Relaxed crystal structures

As4Se3 (Pnma), relaxed in r2SCAN+rVV10:
{"group": "Pnma", "cell": {"a": 9.482, "b": 7.96, "c": 10.514}, "sites": [["As", "4c", 0.0209, 0.25, 0.0885], ["As", "4c", 0.166, 0.25, 0.5648], ["As", "8d", 0.1481, 0.5935, 0.7755], ["Se", "4c", 0.4123, 0.25, 0.6133], ["Se", "8d", 0.1662, 0.0235, 0.4152]]}
